Relaxed structures from a DFT study of interstitial F at the coincidence interface of tetragonal MoSi2(110) with β-Si3N4(0001)

They can include metastable forms and reference structures, such as a clean host or a free molecule. Learned potentials proposed many of the starting structures, and made any amorphous part.

A slab (FMo18N32Si60), relaxed in r2SCAN with the first 23 atoms held:
111
Lattice="6.7653 3.9183 0 -6.7868 3.9183 0 0 0 36.77" pbc="T T F"
N -0.237 2.461 15.292
N -4.623 2.764 15.269
Si 3.913 4.116 15.349
N -2.154 6.42 15.278
Si 1.504 2.248 15.356
Si 1.093 5.274 15.412
N 2.167 3.876 15.477
N 2.047 1.276 16.677
Si -4.085 3.576 16.692
N 4.467 5.071 16.654
Si -1.153 2.476 16.771
N -2.33 3.887 16.775
N 0.05 5.395 16.824
Si -1.728 5.633 16.766
Si 1.743 1.267 18.424
Si 4.189 4.919 18.395
Si -0.14 4.968 18.615
Si -2.494 3.752 18.793
Mo 1.912 6.416 18.927
Mo -0.333 2.449 19.139
Si 2.005 3.74 19.099
Si 6.443 3.812 19.066
Mo -2.563 6.351 19.054
N 2.169 3.866 6.498
N -0.301 2.463 6.699
N -4.592 2.794 6.699
N -2.16 6.348 6.703
Si 1.283 2.416 6.935
Si 3.868 3.822 6.935
Si 1.354 5.357 6.941
Si -1.312 2.446 8.045
Si -4.104 3.682 8.044
Si -1.638 5.479 8.047
N 1.977 1.416 8.137
N -2.352 3.869 8.072
N 4.381 4.924 8.137
N 0.143 5.256 8.145
N 2.169 3.866 9.543
Si 1.424 2.24 9.603
N -0.336 2.396 9.562
N -4.634 2.862 9.563
Si 3.951 4.034 9.604
Si 1.13 5.324 9.614
N -2.08 6.352 9.565
N 1.94 1.387 11.024
Si -1.308 2.441 11.001
Si -4.111 3.687 10.997
N -2.352 3.87 11.016
N 4.431 4.91 11.022
N 0.136 5.306 11.04
Si -1.632 5.486 11.003
N -0.31 2.424 12.443
N -4.625 2.834 12.44
N -2.109 6.363 12.444
Si 1.453 2.251 12.466
N 2.172 3.87 12.488
Si 3.936 4.058 12.465
Si 1.123 5.301 12.49
N 1.958 1.383 13.892
Si -1.289 2.447 13.892
Si -4.109 3.679 13.871
N -2.347 3.876 13.937
N 4.435 4.931 13.884
N 0.124 5.307 13.932
Si -1.637 5.502 13.889
Si -3.728 3.095 21.123
Si 3.068 1.778 21.207
Si 5.295 3.09 21.206
Si 0.798 5.723 21.199
Mo 0.807 0.473 21.291
Si -1.467 1.789 21.252
Si 0.804 3.096 21.254
Mo -1.462 4.401 21.277
Mo 3.046 4.418 21.297
Si 1.932 1.136 23.493
Mo -0.326 2.44 23.531
Mo 4.186 2.449 23.525
Si -2.578 3.759 23.455
Si 1.941 3.761 23.47
Si 6.458 3.756 23.465
Si -0.346 5.051 23.477
Si 4.177 5.056 23.506
Mo 1.925 6.367 23.52
Si 3.076 1.796 25.75
Si -3.72 3.098 25.743
Si 5.317 3.092 25.748
Si 0.803 5.717 25.744
Mo 0.809 0.491 25.778
Si -1.445 1.802 25.755
Si 0.797 3.1 25.753
Mo -1.458 4.407 25.767
Mo 3.06 4.404 25.779
Si 1.923 1.131 28.028
Mo -0.333 2.465 28.025
Si -2.567 3.765 28.047
Si 1.948 3.764 28.032
Si 6.466 3.762 28.029
Si -0.35 5.048 28.044
Si 4.17 5.051 28.028
Mo -2.584 6.349 28.024
Mo 1.924 6.366 28.013
Mo 0.808 0.49 30.188
Mo 3.062 4.406 30.188
Si -1.414 1.769 30.262
Si 3.063 1.838 30.267
Si -3.759 3.078 30.26
Si 0.806 3.057 30.269
Si 5.283 3.127 30.261
Si 0.841 5.735 30.257
Mo -1.459 4.407 30.398
F -1.459 4.409 32.32

A slab (FMo18N32Si60, net moment 0.8 μB), relaxed in r2SCAN with the first 23 atoms held:
111
Lattice="6.7653 3.9183 0 -6.7868 3.9183 0 0 0 36.77" pbc="T T F"
N -0.237 2.461 15.292
N -4.623 2.764 15.269
Si 3.913 4.116 15.349
N -2.154 6.42 15.278
Si 1.504 2.248 15.356
Si 1.093 5.274 15.412
N 2.167 3.876 15.477
N 2.047 1.276 16.677
Si -4.085 3.576 16.692
N 4.467 5.071 16.654
Si -1.153 2.476 16.771
N -2.33 3.887 16.775
N 0.05 5.395 16.824
Si -1.728 5.633 16.766
Si 1.743 1.267 18.424
Si 4.189 4.919 18.395
Si -0.14 4.968 18.615
Si -2.494 3.752 18.793
Mo 1.912 6.416 18.927
Mo -0.333 2.449 19.139
Si 2.005 3.74 19.099
Si 6.443 3.812 19.066
Mo -2.563 6.351 19.054
F 0.233 5.32 5.373
N 2.168 3.882 6.519
N -0.276 2.436 6.727
Si 1.137 5.345 6.657
N -2.211 6.357 6.732
N -4.692 2.824 6.776
Si 1.315 2.429 6.932
Si 3.829 3.834 6.953
Si -1.297 2.434 8.05
Si -1.634 5.497 8.041
Si -4.088 3.688 8.098
N -2.345 3.863 8.064
N 4.367 4.943 8.145
N 0.144 5.312 8.107
N 1.98 1.409 8.155
Si 1.425 2.246 9.609
N -0.335 2.401 9.575
N -4.62 2.863 9.584
N 2.165 3.865 9.551
Si 3.941 4.037 9.603
Si 1.132 5.333 9.558
N -2.085 6.357 9.573
N 1.938 1.387 11.035
Si -1.31 2.443 11.003
Si -4.109 3.691 11.008
N -2.349 3.877 11.021
N 4.429 4.913 11.027
N 0.146 5.312 11.019
Si -1.619 5.493 10.997
N -0.311 2.427 12.45
N -4.623 2.834 12.448
N -2.102 6.365 12.447
Si 1.453 2.253 12.468
N 2.173 3.87 12.498
Si 3.937 4.058 12.464
Si 1.123 5.3 12.473
N 1.958 1.384 13.899
Si -1.291 2.447 13.889
Si -4.109 3.681 13.87
N -2.347 3.877 13.946
N 4.435 4.931 13.89
N 0.127 5.306 13.931
Si -1.632 5.503 13.883
Si -3.727 3.094 21.123
Si 5.298 3.088 21.207
Si -3.718 5.694 21.208
Si 0.8 5.721 21.2
Mo 0.808 0.472 21.291
Si -1.465 1.787 21.253
Si 0.806 3.094 21.254
Mo -1.46 4.4 21.274
Mo 3.049 4.416 21.296
Si 1.936 1.133 23.496
Mo -0.324 2.439 23.528
Mo 4.191 2.443 23.521
Si -2.576 3.755 23.455
Si 1.944 3.757 23.473
Si 6.46 3.752 23.468
Si -0.342 5.048 23.477
Si 4.181 5.053 23.509
Mo 1.927 6.363 23.514
Si -3.717 3.093 25.744
Si 0.805 5.713 25.746
Mo 0.814 0.484 25.767
Si -1.442 1.794 25.759
Si 3.076 1.793 25.754
Si 0.802 3.094 25.758
Si 5.32 3.091 25.753
Mo -1.455 4.403 25.764
Mo 3.061 4.401 25.769
Si 1.925 1.127 28.037
Mo -0.321 2.443 28.009
Mo 4.197 2.443 28.008
Si -2.568 3.759 28.037
Si 1.95 3.759 28.041
Si 6.467 3.758 28.039
Si -0.345 5.046 28.035
Si 4.173 5.046 28.038
Mo 1.927 6.362 28.006
Mo 0.813 0.484 30.199
Mo -1.457 4.403 30.198
Mo 3.061 4.403 30.199
Si -1.427 1.811 30.273
Si 3.09 1.81 30.272
Si -3.734 3.076 30.272
Si 0.783 3.076 30.275
Si 5.3 3.076 30.274
Si 0.821 5.729 30.269
